Relaxed point defects in SbAsP2In4 (I-42m)

Each is one defect in a periodic cell, named by the atoms that it adds and removes. Nearby atoms may have rearranged, and its site needn't be the most stable one. Unless it was free, the lattice is the bulk crystal's, which may come from another functional.

One In vacancy (As6In23P12Sb6, charge +1), loosely relaxed in r2SCAN+rVV10:
47
Lattice="3.0447 -9.1341 -6.0929 3.0447 9.1341 -6.0929 9.1341 -3.0447 6.0929" pbc="T T T"
P 6.11 -3.1 -9.138
In 4.571 -4.711 -7.731
In 7.513 -1.463 -7.686
In 4.647 1.43 -7.739
Sb 9.073 2.994 -6.198
Sb 9.054 -3.137 -6.107
As 6.024 -0.037 -6.078
As 5.997 -6.21 -6.034
Sb 4.395 -7.791 -4.579
In 10.707 -1.488 -4.58
In 4.648 4.644 -4.558
In 7.509 1.442 -4.502
In 7.46 -4.699 -4.416
In 4.54 -1.483 -4.444
In 13.463 -4.862 -4.331
P 6.057 -9.114 -3.059
P 3.071 -6.114 -3.083
P 9.153 -6.116 -3.083
P 6.059 -3.032 -3.054
P 12.192 -3.039 -3.114
P 9.135 -0.026 -3.136
P 6.043 3.038 -3.089
P 2.948 0.007 -3.043
In 10.589 -4.516 -1.652
In 7.705 -1.594 -1.675
In 4.463 1.552 -1.668
In 10.598 1.564 -1.741
In 7.638 4.506 -1.69
In 7.784 -7.743 -1.628
In 4.422 -4.396 -1.621
In 1.109 -1.207 -1.61
As 9.305 -9.384 -0.131
As 2.823 -2.841 -0.118
Sb 6.097 -0.008 -0.06
Sb 12.188 0.018 -0.093
As 9.135 3.016 -0.103
Sb 12.154 -6.122 -0.03
As 9.125 -3.064 -0.048
In 10.537 -7.74 1.548
In 7.602 -4.562 1.522
In 10.621 -1.58 1.525
In 4.471 -1.599 1.555
In 7.688 1.536 1.604
P 9.105 -6.083 2.971
P 6.068 -3.08 2.989
P 9.14 -0.092 3.013
In 7.931 -1.946 4.475

One In vacancy (As6In23P12Sb6, charge +3), relaxed in r2SCAN+rVV10:
47
Lattice="3.0447 -9.1341 -6.0929 3.0447 9.1341 -6.0929 9.1341 -3.0447 6.0929" pbc="T T T"
P 6.106 -3.101 -9.111
In 4.603 -4.686 -7.662
In 7.52 -1.441 -7.711
In 4.644 1.421 -7.744
Sb 9.028 -3.125 -6.128
As 12.122 -0.089 -6.121
As 6.055 -0.016 -6.099
Sb 9.089 2.993 -6.082
As 6.029 6.054 -6.095
As 5.999 -6.206 -6.002
Sb 4.351 -7.827 -4.683
In 10.625 -1.553 -4.517
In 4.616 -1.484 -4.488
In 7.491 1.415 -4.453
In 4.59 4.558 -4.473
In 7.471 -4.676 -4.41
In 13.466 -4.861 -4.273
P 6.003 -9.088 -3.119
P 3.084 -6.173 -3.122
P 9.145 -6.098 -3.082
P 12.177 -3.046 -3.091
P 3.014 0.014 -3.063
P 9.121 -0.033 -3.091
P 12.137 2.994 -3.124
P 6.057 -3.043 -3.044
P 6.053 3.019 -3.039
In 10.374 -10.39 -1.929
In 1.751 -1.824 -1.887
In 7.656 -7.639 -1.663
In 7.678 -1.602 -1.662
In 10.598 1.514 -1.677
In 7.625 4.515 -1.652
In 4.525 -4.539 -1.646
In 10.573 -4.515 -1.641
In 4.478 1.564 -1.602
As 9.117 -3.06 -0.05
Sb 12.187 -0.032 -0.056
As 9.197 3.082 -0.114
Sb 12.155 -6.097 -0.02
Sb 6.124 0.008 -0.036
In 10.586 -7.745 1.533
In 7.661 -4.512 1.541
In 10.587 -1.627 1.539
In 4.463 -1.546 1.53
In 7.7 1.634 1.553
P 6.039 -3.071 2.97
P 9.175 -0.001 2.978

One In vacancy (As6In23P12Sb6, charge -1), loosely relaxed in r2SCAN+rVV10:
47
Lattice="3.0447 -9.1341 -6.0929 3.0447 9.1341 -6.0929 9.1341 -3.0447 6.0929" pbc="T T T"
P 6.126 -3.037 -9.101
In 4.592 -4.701 -7.771
In 4.67 1.536 -7.761
In 7.65 -1.421 -7.739
As 5.686 -6.476 -6.11
As 6.088 -0.004 -6.137
As 12.127 -0.032 -6.068
Sb 3.076 3.072 -6.088
Sb 8.972 -3.194 -6.04
Sb 3.654 -8.576 -5.769
In 4.614 -1.524 -4.583
In 7.297 -4.887 -4.467
In 10.645 -1.526 -4.484
In 7.512 1.464 -4.481
In 4.67 4.684 -4.471
In 13.834 -4.435 -4.394
P 5.996 -9.126 -3.231
P 3.065 -6.208 -3.238
P 9.073 -6.175 -3.091
P 6.012 -3.113 -3.087
P 3.065 -0.029 -3.148
P 9.122 0.01 -3.051
P 12.164 -3.025 -3.038
P 6.092 3.073 -3.012
In 7.582 -7.81 -1.688
In 4.383 -4.613 -1.702
In 10.544 -4.551 -1.679
In 7.631 -1.615 -1.679
In 4.424 1.58 -1.664
In 10.62 1.614 -1.623
In 7.696 4.545 -1.586
In 10.78 -10.567 -1.463
In 1.662 -1.429 -1.491
Sb 12.098 -6.167 -0.053
As 9.109 -3.063 -0.056
Sb 6.103 0.034 -0.05
Sb 6.084 -6.099 -0.026
As 3.142 -3.028 0.02
As 9.297 3.2 0.018
In 7.727 1.666 1.539
In 7.675 -4.509 1.633
In 10.588 -1.602 1.558
In 10.54 -7.694 1.729
In 4.6 -1.566 1.732
P 9.104 -0.001 2.946
P 9.175 -5.975 3.145
P 6.213 -3.02 3.167

One In vacancy (As6In23P12Sb6, charge -3), loosely relaxed in r2SCAN+rVV10:
47
Lattice="3.0447 -9.1341 -6.0929 3.0447 9.1341 -6.0929 9.1341 -3.0447 6.0929" pbc="T T T"
P 6.095 -3.03 -9.154
In 7.631 -1.418 -7.796
In 4.677 1.522 -7.799
In 4.73 -4.687 -7.691
Sb 9.072 -3.086 -6.081
As 6.082 -0.011 -6.14
Sb 3.057 3.035 -6.097
As 5.826 -6.355 -5.999
Sb 3.465 -8.733 -5.7
In 7.406 -4.788 -4.585
In 13.802 -4.485 -4.596
In 4.603 -1.469 -4.501
In 10.723 -1.482 -4.498
In 7.537 1.457 -4.509
In 4.652 4.671 -4.485
P 5.997 -9.078 -3.237
P 3.092 -6.184 -3.233
P 9.1 -6.113 -3.075
P 6.071 -3.083 -3.092
P 12.193 -3.054 -3.072
P 9.127 -0.007 -3.063
P 6.094 3.046 -3.051
P 3.041 -0.01 -3.035
In 7.61 -7.794 -1.72
In 4.387 -4.567 -1.726
In 10.592 -4.523 -1.668
In 7.644 -1.612 -1.654
In 10.581 1.594 -1.615
In 4.438 1.663 -1.583
In 7.684 4.506 -1.609
In 1.488 -1.443 -1.451
In 10.743 -10.703 -1.437
Sb 6.081 -6.095 -0.07
As 9.13 -9.125 -0.011
Sb 12.156 -6.127 -0.033
As 9.132 -3.056 -0.022
As 3.09 -3.026 -0.017
Sb 6.085 0.004 -0.025
As 9.173 3.081 0.028
In 7.653 -4.524 1.609
In 10.586 -1.593 1.638
In 7.693 1.574 1.628
In 10.577 -7.682 1.705
In 4.522 -1.576 1.706
P 9.126 -6.03 3.099
P 6.156 -3.045 3.106
P 9.133 -0.014 3.072

One In vacancy (As6In23P12Sb6, charge +2, atomic moments summing to 0.4 μB), relaxed in r2SCAN+rVV10:
47
Lattice="3.0447 -9.1341 -6.0929 3.0447 9.1341 -6.0929 9.1341 -3.0447 6.0929" pbc="T T T"
P 6.114 -3.089 -9.143
In 4.592 -4.68 -7.712
In 7.52 -1.443 -7.714
In 4.641 1.426 -7.75
As 12.183 -0.106 -6.151
Sb 9.039 -3.126 -6.13
As 6.039 -0.028 -6.099
Sb 9.089 2.999 -6.123
As 6.009 6.123 -6.132
As 5.987 -6.207 -6.036
Sb 4.352 -7.825 -4.678
In 4.58 -1.487 -4.47
In 10.652 -1.52 -4.543
In 7.498 1.42 -4.481
In 4.625 4.589 -4.51
In 7.463 -4.687 -4.43
In 13.484 -4.844 -4.339
P 6.026 -9.103 -3.115
P 3.07 -6.151 -3.121
P 9.143 -6.1 -3.09
P 6.058 -3.045 -3.056
P 12.188 -3.044 -3.118
P 2.987 0.004 -3.053
P 9.117 -0.038 -3.104
P 6.053 3.018 -3.061
P 12.145 3.024 -3.096
P 9.115 6.057 -3.095
In 10.624 -10.654 -1.718
In 7.688 -7.675 -1.672
In 4.486 -4.501 -1.655
In 10.587 -4.514 -1.658
In 1.486 -1.557 -1.676
In 7.681 -1.608 -1.66
In 10.595 1.524 -1.703
In 7.634 4.504 -1.672
In 4.469 1.555 -1.637
As 9.126 -3.067 -0.05
Sb 12.185 -0.019 -0.066
As 9.161 3.04 -0.111
Sb 12.152 -6.108 -0.029
Sb 6.107 -0.003 -0.045
In 7.652 -4.532 1.55
In 10.596 -1.613 1.546
In 10.562 -7.718 1.562
In 4.494 -1.579 1.565
In 7.685 1.591 1.577
P 9.157 -0.032 2.99

One In vacancy (As6In23P12Sb6, charge -2, atomic moments summing to 0.5 μB), relaxed in r2SCAN+rVV10:
47
Lattice="3.0447 -9.1341 -6.0929 3.0447 9.1341 -6.0929 9.1341 -3.0447 6.0929" pbc="T T T"
P 6.113 -3.021 -9.128
In 7.65 -1.422 -7.768
In 4.673 1.539 -7.778
In 4.676 -4.69 -7.739
As 5.773 -6.396 -6.07
As 6.086 -0.008 -6.146
As 12.159 0 -6.075
Sb 3.057 3.049 -6.079
Sb 9.025 -3.145 -6.049
Sb 3.511 -8.701 -5.77
In 7.348 -4.845 -4.532
In 13.823 -4.445 -4.492
In 4.609 -1.497 -4.544
In 10.689 -1.5 -4.491
In 7.532 1.46 -4.503
In 4.661 4.681 -4.475
P 5.998 -9.101 -3.227
P 3.08 -6.192 -3.229
P 9.078 -6.15 -3.077
P 6.038 -3.107 -3.092
P 3.062 -0.018 -3.09
P 9.127 0.001 -3.057
P 12.18 -3.036 -3.047
P 6.102 3.06 -3.042
In 7.597 -7.817 -1.703
In 4.379 -4.594 -1.714
In 10.566 -4.543 -1.677
In 7.634 -1.617 -1.67
In 4.437 1.633 -1.628
In 10.601 1.61 -1.619
In 7.693 4.528 -1.602
In 10.749 -10.621 -1.456
In 1.591 -1.445 -1.477
Sb 6.089 -6.099 -0.062
Sb 12.128 -6.163 -0.044
As 9.121 -3.06 -0.038
As 3.122 -3.025 0.008
Sb 6.078 0.011 -0.033
As 9.235 3.147 0.026
In 7.663 -4.515 1.622
In 10.577 -1.597 1.614
In 7.704 1.622 1.582
In 10.563 -7.691 1.732
In 4.549 -1.572 1.735
P 9.114 0.005 3.017
P 9.15 -5.997 3.12
P 6.188 -3.032 3.132

One Sb vacancy (As6In24P12Sb5, charge +1), relaxed in r2SCAN+rVV10:
47
Lattice="3.0447 -9.1341 -6.0929 3.0447 9.1341 -6.0929 9.1341 -3.0447 6.0929" pbc="T T T"
P 6.116 -3.052 -9.144
P 9.148 -0.056 -9.096
P 6.056 3.065 -9.12
In 4.589 -4.648 -7.731
In 4.645 1.438 -7.687
In 7.506 -1.464 -7.647
As 6.076 -6.127 -6.132
Sb 9.116 -3.087 -6.09
As 6.05 -0.015 -6.042
In 10.737 -1.456 -4.53
In 7.568 1.473 -4.506
In 4.666 4.664 -4.53
In 7.517 -4.659 -4.438
In 4.567 -1.465 -4.41
In 13.469 -4.817 -4.331
In 4.827 -7.369 -4.239
P 9.146 -6.119 -3.053
P 12.198 -3.028 -3.067
P 9.159 0.003 -3.104
P 6.098 3.063 -3.096
P 6.079 -3.038 -3.037
P 2.976 0.028 -3.01
In 7.72 -1.582 -1.655
In 4.528 1.579 -1.68
In 10.626 1.592 -1.706
In 7.671 4.517 -1.665
In 7.804 -7.78 -1.591
In 10.582 -4.507 -1.623
In 4.406 -4.372 -1.589
In 1.162 -1.162 -1.523
Sb 6.077 -6.101 -0.102
As 2.86 -2.811 -0.054
As 9.139 3.017 -0.064
As 9.347 -9.336 -0.042
Sb 12.177 -6.088 -0.007
As 9.145 -3.035 -0.016
Sb 6.107 0 -0.043
Sb 12.19 0.033 -0.043
In 10.565 -7.663 1.605
In 7.638 -4.53 1.561
In 4.532 -1.599 1.603
In 10.627 -1.557 1.579
In 7.683 1.538 1.637
P 9.134 -6.022 3.037
P 6.133 -3.057 3.055
P 9.147 -0.063 3.061
In 7.957 -1.883 4.568

One Sb vacancy (As6In24P12Sb5, charge +3), relaxed in r2SCAN+rVV10:
47
Lattice="3.0447 -9.1341 -6.0929 3.0447 9.1341 -6.0929 9.1341 -3.0447 6.0929" pbc="T T T"
P 6.122 -3.043 -9.112
P 9.141 -0.035 -9.1
P 6.053 3.051 -9.099
In 4.606 -4.616 -7.678
In 7.526 -1.442 -7.654
In 4.635 1.437 -7.669
As 6.048 -6.15 -6.132
Sb 9.083 -3.091 -6.092
As 6.089 0.013 -6.063
Sb 3.05 3.039 -6.086
Sb 9.139 3.028 -6.078
As 12.201 -0.066 -6.038
As 6.051 6.116 -6.03
In 7.504 -4.674 -4.451
In 4.648 -1.469 -4.47
In 10.658 -1.513 -4.472
In 7.55 1.453 -4.45
In 4.611 4.592 -4.447
In 4.819 -7.355 -4.217
In 13.448 -4.83 -4.245
P 9.139 -6.108 -3.065
P 3.043 0.03 -3.053
P 9.14 -0.007 -3.059
P 12.156 3.038 -3.073
P 6.071 -3.062 -3.042
P 12.183 -3.019 -3.039
P 6.102 3.05 -3.046
In 10.395 -10.356 -1.885
In 1.793 -1.798 -1.856
In 7.683 -1.604 -1.663
In 7.718 -7.679 -1.594
In 4.51 -4.483 -1.572
In 10.56 -4.509 -1.632
In 10.621 1.531 -1.64
In 4.545 1.575 -1.625
In 7.648 4.536 -1.635
As 9.203 3.098 -0.086
Sb 12.169 -6.059 -0.006
As 9.134 -3.034 -0.032
Sb 6.142 0.012 -0.03
In 10.622 -7.672 1.593
In 7.701 -4.485 1.573
In 10.586 -1.61 1.58
In 4.531 -1.531 1.59
In 7.703 1.642 1.567
P 6.095 -3.057 3.014
P 9.181 0.025 3.001

One Sb vacancy (As6In24P12Sb5, charge -1), relaxed in r2SCAN+rVV10:
47
Lattice="3.0447 -9.1341 -6.0929 3.0447 9.1341 -6.0929 9.1341 -3.0447 6.0929" pbc="T T T"
P 6.031 3.007 -9.155
P 6.133 -3.039 -9.082
P 9.118 -0.073 -9.137
In 4.652 -4.69 -7.697
In 4.585 1.495 -7.655
In 7.603 -1.52 -7.614
As 12.342 -0.263 -6.186
As 6.068 -0.011 -6.071
Sb 3.081 3.158 -6.068
As 5.824 -6.368 -5.998
Sb 9.074 -3.178 -5.968
In 4.581 -1.475 -4.453
In 10.74 -1.484 -4.463
In 7.536 1.473 -4.468
In 4.167 -8.047 -4.442
In 7.365 -4.818 -4.443
In 14.139 -4.181 -4.428
In 4.716 4.739 -4.443
P 9.139 -6.131 -3.061
P 9.164 0.033 -3.053
P 6.058 -3.06 -3.036
P 12.221 -3.034 -3.039
P 3.022 0.043 -3.041
P 6.118 3.085 -3.008
In 7.768 -7.819 -1.651
In 10.601 -4.516 -1.652
In 4.357 -4.431 -1.645
In 7.693 -1.578 -1.645
In 1.134 -1.139 -1.645
In 4.468 1.623 -1.598
In 10.592 1.676 -1.617
In 7.738 4.53 -1.571
Sb 6.049 -6.135 -0.124
As 2.862 -2.797 -0.107
Sb 12.157 -6.127 -0.01
As 9.158 -3.037 -0.022
Sb 6.189 0.1 -0.009
As 9.419 3.321 0.086
In 7.619 -4.552 1.524
In 10.536 -7.744 1.587
In 4.532 -1.556 1.57
In 10.64 -1.531 1.576
In 7.847 1.727 1.594
P 9.114 -6.059 2.986
P 6.098 -3.069 2.993
P 9.159 -0.008 3.028
In 7.969 -1.896 4.433

One Sb vacancy (As6In24P12Sb5, charge -3), relaxed in r2SCAN+rVV10:
47
Lattice="3.0447 -9.1341 -6.0929 3.0447 9.1341 -6.0929 9.1341 -3.0447 6.0929" pbc="T T T"
P 6.186 -3.07 -9.123
In 4.71 -4.64 -7.725
In 7.596 -1.452 -7.702
In 4.609 1.472 -7.749
Sb 9.106 -3.106 -6.05
As 6.036 -0.027 -6.076
Sb 3.072 3.079 -6.093
As 5.934 -6.246 -6.026
In 4.003 -7.84 -4.767
In 14.334 -4.378 -4.782
In 7.432 -4.717 -4.477
In 10.804 -1.525 -4.481
In 7.561 1.421 -4.49
In 4.745 4.656 -4.465
In 4.512 -1.434 -4.388
P 12.363 -3.122 -3.192
P 5.976 -9.066 -3.146
P 9.134 -6.082 -3.053
P 2.989 -6.048 -3.069
P 9.159 -0.06 -3.069
P 12.088 3.037 -3.082
P 6.05 -3.038 -3.033
P 6.134 3.009 -3.018
P 2.884 -0.037 -2.892
In 7.698 -7.774 -1.676
In 10.691 -4.485 -1.7
In 4.362 -4.423 -1.611
In 7.683 -1.607 -1.607
In 4.451 1.579 -1.601
In 10.531 1.599 -1.619
In 7.751 4.504 -1.606
In 11.24 -10.872 -1.372
In 0.898 -1.318 -1.316
As 9.244 -9.31 -0.11
Sb 6.053 -6.093 -0.075
Sb 12.168 -6.124 0.001
As 9.189 -3.062 -0.014
As 2.942 -2.828 -0.019
Sb 6.13 0.033 0.024
As 9.306 3.2 0.066
In 10.476 -7.704 1.606
In 7.607 -4.499 1.598
In 10.63 -1.554 1.647
In 7.765 1.686 1.591
In 4.529 -1.57 1.722
P 9.172 0.06 3.03
P 6.2 -2.984 3.152

One Sb vacancy (As6In24P12Sb5, charge -2, atomic moments summing to 0.5 μB), relaxed in r2SCAN+rVV10:
47
Lattice="3.0447 -9.1341 -6.0929 3.0447 9.1341 -6.0929 9.1341 -3.0447 6.0929" pbc="T T T"
P 9.079 -0.001 -9.174
P 6.032 3.046 -9.15
P 6.156 -3.051 -9.107
In 4.684 -4.662 -7.714
In 7.6 -1.491 -7.658
In 4.594 1.475 -7.703
As 6.052 -0.023 -6.073
Sb 3.077 3.114 -6.082
As 5.885 -6.302 -6.017
Sb 9.091 -3.145 -6.01
In 4.118 -7.951 -4.584
In 14.236 -4.259 -4.617
In 7.4 -4.768 -4.46
In 10.77 -1.509 -4.467
In 7.549 1.442 -4.48
In 4.723 4.699 -4.456
In 4.546 -1.455 -4.42
P 9.139 -6.107 -3.055
P 12.294 -3.086 -3.118
P 9.161 -0.017 -3.06
P 6.053 -3.051 -3.034
P 2.95 0.002 -2.964
P 6.125 3.047 -3.023
In 7.742 -7.795 -1.658
In 10.646 -4.5 -1.673
In 4.359 -4.426 -1.626
In 7.685 -1.595 -1.626
In 4.463 1.605 -1.604
In 10.563 1.634 -1.618
In 7.739 4.509 -1.592
In 1.025 -1.202 -1.482
As 9.275 -9.352 -0.088
Sb 6.054 -6.114 -0.094
As 2.893 -2.809 -0.062
Sb 12.163 -6.126 -0.004
As 9.171 -3.05 -0.016
Sb 6.158 0.068 0.005
As 9.362 3.258 0.069
In 10.513 -7.719 1.607
In 7.614 -4.526 1.564
In 4.526 -1.558 1.639
In 10.633 -1.542 1.612
In 7.808 1.706 1.59
P 9.079 -6.073 3.008
P 9.165 0.024 3.031
P 6.135 -3.029 3.064
In 8.046 -1.831 4.549

One Sb vacancy (As6In24P12Sb5, charge -4, atomic moments summing to 0.5 μB), relaxed in r2SCAN+rVV10:
47
Lattice="3.0447 -9.1341 -6.0929 3.0447 9.1341 -6.0929 9.1341 -3.0447 6.0929" pbc="T T T"
P 6.125 -3.021 -9.187
In 4.712 -4.627 -7.755
In 7.591 -1.465 -7.752
In 4.613 1.478 -7.777
Sb 9.122 -3.079 -6.07
As 6.057 -0.021 -6.114
Sb 3.06 3.064 -6.1
As 5.968 -6.197 -6.046
In 4.094 -7.94 -4.878
In 14.216 -4.271 -4.868
In 7.475 -4.704 -4.492
In 10.78 -1.478 -4.474
In 7.548 1.439 -4.504
In 4.703 4.669 -4.471
In 4.548 -1.427 -4.425
P 12.285 -3.097 -3.16
P 6.018 -9.086 -3.149
P 3.04 -6.103 -3.12
P 9.13 -0.034 -3.06
P 9.14 -6.091 -3.041
P 6.061 -3.044 -3.046
P 6.114 3.023 -3.036
P 12.149 3.074 -3.015
P 2.945 -0.031 -2.933
In 7.691 -7.778 -1.659
In 10.658 -4.472 -1.667
In 4.377 -4.467 -1.636
In 7.663 -1.6 -1.598
In 4.456 1.596 -1.611
In 10.543 1.617 -1.624
In 7.74 4.481 -1.608
In 11.166 -10.956 -1.248
In 1.02 -1.22 -1.226
As 9.231 -9.257 -0.07
Sb 6.078 -6.084 -0.058
Sb 12.171 -6.123 -0.002
As 9.16 -3.053 0.014
As 2.974 -2.891 -0.028
Sb 6.096 0.02 0.032
As 9.259 3.152 0.07
In 10.498 -7.693 1.649
In 7.628 -4.514 1.65
In 7.762 1.628 1.619
In 4.524 -1.626 1.718
In 10.617 -1.551 1.671
P 9.141 0.008 3.091
P 6.184 -3.009 3.161

One As vacancy (As5In24P12Sb6, charge +1), relaxed in r2SCAN+rVV10:
47
Lattice="3.0447 -9.1341 -6.0929 3.0447 9.1341 -6.0929 9.1341 -3.0447 6.0929" pbc="T T T"
P 6.09 -3.007 -9.212
In 4.692 -4.608 -7.792
In 7.155 -1.062 -7.772
In 4.992 1.077 -7.776
Sb 3.082 -3.014 -6.17
Sb 8.915 -2.776 -6.199
Sb 3.274 2.795 -6.17
As 6.12 -6.022 -6.125
Sb 9.098 2.959 -6.134
As 6.075 6.079 -6.11
In 10.745 -1.461 -4.556
In 4.68 -7.49 -4.535
In 13.578 -4.671 -4.543
In 7.604 -4.571 -4.524
In 4.594 4.611 -4.525
In 4.42 -1.685 -4.174
In 7.781 1.653 -4.11
P 6.053 -9.101 -3.076
P 3.051 -6.12 -3.089
P 9.154 -6.047 -3.082
P 12.181 -3.046 -3.107
P 12.187 3.012 -3.056
P 6.132 -3.093 -2.975
P 9.194 -0.09 -2.965
P 3.022 0.036 -2.991
P 6.045 3.095 -2.989
P 9.117 6.094 -3.044
In 10.631 -10.579 -1.671
In 7.704 -7.69 -1.706
In 10.588 -4.442 -1.658
In 4.441 -4.556 -1.614
In 1.535 -1.594 -1.593
In 10.727 1.488 -1.569
In 4.518 1.582 -1.557
In 7.596 4.631 -1.567
In 7.659 -1.597 -1.519
As 9.169 -9.106 -0.063
As 9.114 3.017 -0.097
Sb 12.167 -12.152 0.003
As 9.113 -3.1 0.041
Sb 6.064 -0.008 0.067
In 10.616 -7.678 1.598
In 10.607 -1.58 1.576
In 7.7 1.612 1.61
In 7.621 -4.56 1.653
In 4.442 -1.612 1.652
P 9.176 0.022 3.001

One As vacancy (As5In24P12Sb6, charge +3), relaxed in r2SCAN+rVV10:
47
Lattice="3.0447 -9.1341 -6.0929 3.0447 9.1341 -6.0929 9.1341 -3.0447 6.0929" pbc="T T T"
P 6.047 -3.103 -9.25
In 7.755 -1.694 -8.082
In 4.402 1.713 -8.116
In 4.674 -4.684 -7.74
Sb 3.16 -2.924 -6.215
As 6.102 -6.072 -6.083
Sb 9.067 2.928 -6.13
Sb 9.042 -2.971 -6.032
Sb 3.101 2.914 -6.033
In 10.728 -1.356 -4.563
In 4.629 -7.556 -4.54
In 13.627 -4.628 -4.55
In 4.681 4.6 -4.534
In 7.524 -4.665 -4.432
In 4.421 -1.689 -4.123
In 7.778 1.679 -4.065
P 3.096 -6.017 -3.154
P 12.118 -3.055 -3.165
P 6.121 -9.091 -3.114
P 9.153 -6.066 -3.039
P 3.015 0.034 -2.978
P 9.105 6.072 -3.044
P 6.135 -3.089 -2.945
P 9.198 -0.057 -2.945
P 6.044 3.097 -2.948
In 10.591 -10.597 -1.68
In 7.726 -7.693 -1.646
In 4.461 -4.52 -1.556
In 10.551 -4.43 -1.633
In 1.525 -1.598 -1.611
In 10.687 1.567 -1.554
In 7.679 -1.585 -1.528
In 4.505 1.576 -1.548
In 7.667 4.569 -1.538
As 9.208 -9.092 -0.045
As 9.074 -3.114 0.045
As 3.03 -3.018 -0.013
Sb 6.115 0.027 0.039
As 9.132 3.021 -0.019
In 10.647 -7.555 1.519
In 7.596 -4.583 1.649
In 10.523 -1.654 1.638
In 4.537 -1.606 1.592
In 7.701 1.61 1.653
P 9.141 -6.114 3.027
P 9.149 0.003 3.035
Sb 9.109 -3.024 6.065

One As vacancy (As5In24P12Sb6, charge -1), relaxed in r2SCAN+rVV10:
47
Lattice="3.0447 -9.1341 -6.0929 3.0447 9.1341 -6.0929 9.1341 -3.0447 6.0929" pbc="T T T"
P 6.071 -3.04 -9.229
In 7.148 -1.06 -7.836
In 4.987 1.077 -7.849
In 4.631 -4.539 -7.712
Sb 8.939 -2.783 -6.23
Sb 3.214 2.776 -6.208
Sb 3.058 -9.12 -6.089
As 6.124 -5.975 -6.081
As 6.07 6.047 -6.098
Sb 3.31 -2.775 -5.993
Sb 8.886 2.773 -5.972
In 13.571 -4.679 -4.553
In 4.685 -7.474 -4.515
In 7.626 -4.522 -4.459
In 10.741 -1.416 -4.549
In 4.58 4.55 -4.516
In 7.158 1.033 -4.353
In 5.051 -1.083 -4.342
P 6.089 -9.088 -3.077
P 3.068 -6.077 -3.083
P 12.151 -3.059 -3.133
P 12.184 3.015 -3.051
P 9.161 -6.047 -3.02
P 6.128 -3.064 -2.964
P 9.145 -0.067 -3.027
P 3.062 0.004 -3.005
P 6.046 3.032 -3.035
P 9.103 6.089 -3.037
In 10.62 -10.58 -1.645
In 7.643 -7.629 -1.613
In 4.528 -4.564 -1.585
In 10.649 -4.481 -1.58
In 1.586 -1.597 -1.62
In 10.665 1.473 -1.627
In 4.456 1.632 -1.572
In 7.561 4.567 -1.624
In 7.741 -1.65 -1.54
As 9.091 3.001 -0.091
As 9.223 -9.037 -0.033
Sb 6.073 -0.012 -0.003
As 9.093 -3.16 0.105
In 10.731 -7.554 1.583
In 7.526 -4.649 1.644
In 4.461 -1.597 1.62
In 10.618 -1.615 1.634
In 7.658 1.584 1.623
P 9.172 0.034 3.039

One As vacancy (As5In24P12Sb6, charge -3), relaxed in r2SCAN+rVV10:
47
Lattice="3.0447 -9.1341 -6.0929 3.0447 9.1341 -6.0929 9.1341 -3.0447 6.0929" pbc="T T T"
P 5.993 -3.088 -9.191
P 8.996 -0.033 -9.01
In 4.564 -4.62 -7.693
In 6.885 -1.263 -7.479
In 5.218 1.249 -7.548
Sb 9.025 -2.835 -6.165
Sb 3.148 2.879 -6.239
As 6.123 -6.063 -6.101
As 6.085 6.071 -6.085
Sb 3.171 -2.917 -5.988
Sb 9.014 2.92 -5.98
In 5.256 -1.283 -4.736
In 6.981 1.24 -4.722
In 7.659 -4.607 -4.483
In 13.563 -4.626 -4.479
In 4.526 4.597 -4.509
In 4.682 -7.507 -4.44
In 10.721 -1.448 -4.402
P 3.203 -0.078 -3.169
P 9.034 0.082 -3.15
P 3.09 -6.01 -3.072
P 6.042 3.099 -3.061
P 9.178 -6.12 -3.018
P 6.185 -3.085 -3.021
P 12.263 -2.978 -2.973
P 9.108 6.104 -3.036
In 1.677 -1.56 -1.678
In 10.589 1.525 -1.67
In 4.482 1.597 -1.665
In 10.603 -10.61 -1.599
In 7.617 -7.672 -1.602
In 4.587 -4.507 -1.603
In 10.67 -4.503 -1.607
In 7.738 -1.569 -1.635
In 7.575 4.56 -1.612
As 9.15 -9.118 0.008
As 9.137 -3.07 0.02
Sb 0.049 -0.013 0.011
Sb 6.046 -0.029 0.001
As 9.096 3.037 -0.041
In 10.628 -7.612 1.595
In 7.616 -4.535 1.607
In 10.685 -1.637 1.616
In 7.68 1.538 1.612
In 4.403 -1.552 1.698
P 9.158 -0.057 3.029
P 9.138 -6.066 3.054

One As vacancy (As5In24P12Sb6, charge +2, atomic moments summing to 0.4 μB), relaxed in r2SCAN+rVV10:
47
Lattice="3.0447 -9.1341 -6.0929 3.0447 9.1341 -6.0929 9.1341 -3.0447 6.0929" pbc="T T T"
P 6.047 -3.053 -9.234
In 7.39 -1.307 -7.894
In 4.751 1.337 -7.917
In 4.668 -4.645 -7.768
Sb 3.107 -2.99 -6.173
As 6.123 -6.034 -6.123
Sb 8.976 -2.861 -6.127
Sb 3.197 2.857 -6.105
Sb 9.097 2.955 -6.13
In 4.676 -7.506 -4.554
In 13.588 -4.664 -4.564
In 7.572 -4.608 -4.486
In 10.741 -1.411 -4.546
In 4.635 4.616 -4.512
In 4.424 -1.681 -4.155
In 7.778 1.664 -4.106
P 6.091 -9.078 -3.103
P 3.098 -6.069 -3.12
P 9.155 -6.057 -3.07
P 12.145 -3.073 -3.141
P 12.187 3.018 -3.051
P 6.138 -3.084 -2.966
P 9.191 -0.072 -2.959
P 3.018 0.035 -2.986
P 6.045 3.091 -2.977
P 9.115 6.083 -3.042
In 10.614 -10.59 -1.671
In 7.719 -7.685 -1.679
In 4.465 -4.529 -1.585
In 10.568 -4.453 -1.642
In 1.535 -1.593 -1.598
In 10.706 1.519 -1.567
In 4.516 1.574 -1.559
In 7.621 4.604 -1.563
In 7.668 -1.59 -1.522
As 9.186 -9.101 -0.052
As 9.11 3.011 -0.075
Sb 12.165 -12.154 -0.005
As 9.102 -3.102 0.04
As 3.028 -3.041 -0.013
Sb 6.075 -0.001 0.06
In 10.617 -7.639 1.587
In 4.475 -1.622 1.636
In 10.573 -1.609 1.605
In 7.697 1.605 1.624
In 7.62 -4.563 1.654
P 9.158 0.009 3.015
